Relaxed structures: Al0.0625Ga0.9375As0.375P0.625/In0.0625Al0.375Ga0.5625As0.125P0.875 on GaAs(001)

Each layer is strained to the substrate's lattice, and an alloy is one quasirandom cell.

Bulk In0.0625Al0.375Ga0.5625As0.125P0.875, strained in its (001) plane (6 Al, 2 As, 9 Ga, 1 In and 14 P atoms), relaxed in r2SCAN+rVV10:
32
Lattice="7.9917 0 0 0 7.9917 0 0 0 10.7003" pbc="T T T"
Ga 0.001 -0.001 0.731
Al 0.002 3.995 0.745
Al 3.995 3.997 0.678
Ga 3.994 7.989 0.669
P 2.024 0.001 2.008
P 5.966 0 2.01
P 2.013 3.998 2.032
P 5.979 3.996 2.034
Al 2.019 1.983 3.336
Al 5.973 1.981 3.335
Ga 2.021 6.015 3.332
Al 5.975 6.011 3.331
P 0 1.899 4.596
P 0.002 6.088 4.598
P 3.996 1.997 4.675
P 3.995 5.995 4.675
In 0 3.996 6.018
Ga 3.993 3.999 6
Ga 0.003 7.988 6.011
Ga 3.994 7.99 5.996
P 2.014 0 7.334
P 5.979 7.989 7.333
P 2.106 3.996 7.413
P 5.882 3.997 7.415
Ga 2.061 1.98 8.684
Al 5.929 1.979 8.679
Ga 2.061 6.012 8.682
Ga 5.931 6.013 8.682
As 7.991 2.002 10.025
As 0.001 5.99 10.029
P 3.996 1.985 10.059
P 3.996 6.006 10.059

A superlattice of the two layers (13 Al, 9 As, 34 Ga, 1 In and 39 P atoms), relaxed in r2SCAN:
96
Lattice="7.9917 0 0 0 7.9917 0 0 0 32.2355" pbc="T T T"
Ga 3.999 0.009 0.683
Al 7.988 0 0.683
Ga 3.999 3.987 0.681
Ga 7.989 3.997 0.691
P 2.002 0.007 1.989
P 5.989 0.004 2.013
P 2.004 3.989 1.995
P 5.989 3.991 2.018
Ga 2.001 1.997 3.324
Ga 2.039 5.995 3.292
Ga 5.952 5.994 3.331
Ga 5.992 1.997 3.353
P 0.019 1.998 4.665
P 3.979 1.999 4.662
As 0.018 5.993 4.686
P 3.976 5.993 4.666
Ga 3.947 0.004 5.987
Ga 0.052 0.056 6.04
Ga 0.052 3.939 6.04
Ga 3.947 3.992 5.987
P 2.016 0.016 7.385
As 5.979 0.017 7.378
P 2.017 3.979 7.384
As 5.978 3.979 7.378
Ga 2.051 1.999 8.741
Ga 2.003 5.993 8.693
Ga 5.94 1.999 8.811
Ga 5.993 5.993 8.762
As 0.016 1.994 10.144
P 3.979 1.998 10.147
As 0.019 5.999 10.145
As 3.981 5.994 10.146
Ga 3.986 0.052 11.518
Ga 3.986 3.944 11.516
Al 0.01 0.004 11.567
Ga 0.01 3.993 11.555
P 5.981 3.982 12.847
P 2.015 0.016 12.87
P 5.978 0.016 12.85
P 2.011 3.982 12.866
Ga 2.001 2.001 14.213
Ga 5.991 2.001 14.202
Ga 2.052 5.993 14.163
Ga 5.94 5.993 14.152
P 3.998 2.009 15.532
P 7.99 2.003 15.537
P 3.999 5.984 15.529
As 7.989 5.987 15.519
Ga 3.997 0.002 16.825
Ga 7.99 0.038 16.882
Al 3.997 3.994 16.873
Al 7.99 3.955 16.904
P 2.022 0.009 18.172
P 5.968 0.008 18.178
P 2.004 3.989 18.21
P 5.987 3.989 18.217
Al 2.019 1.98 19.522
Al 5.971 1.978 19.523
Ga 2.012 6.017 19.507
Al 5.981 6.015 19.506
P 0 1.897 20.79
P 0 6.089 20.791
P 3.995 1.997 20.867
P 3.995 5.995 20.853
Ga 3.992 4.001 22.198
In 7.989 3.995 22.218
Ga 0.002 7.988 22.212
Ga 3.993 7.987 22.19
P 2.016 7.991 23.537
P 5.976 7.989 23.537
P 2.107 3.997 23.62
P 5.878 3.997 23.624
Ga 2.064 1.977 24.896
Al 5.924 1.976 24.893
Ga 2.064 6.015 24.895
Ga 5.927 6.015 24.896
As 7.99 2 26.239
As 0.001 5.991 26.242
P 3.995 1.976 26.287
P 3.995 6.014 26.287
Al 3.992 3.996 27.596
Ga 3.993 7.989 27.63
Al 0.002 3.995 27.659
Ga 0.002 7.99 27.652
P 2.012 3.998 28.95
P 5.978 3.996 28.946
P 2.002 0 28.969
P 5.988 7.99 28.967
Al 1.999 2.003 30.281
Al 5.992 2.002 30.272
Ga 2.004 5.993 30.285
Al 5.988 5.989 30.275
P 4 1.997 31.586
P 7.987 2 31.594
P 4 5.994 31.605
P 7.987 5.992 31.598
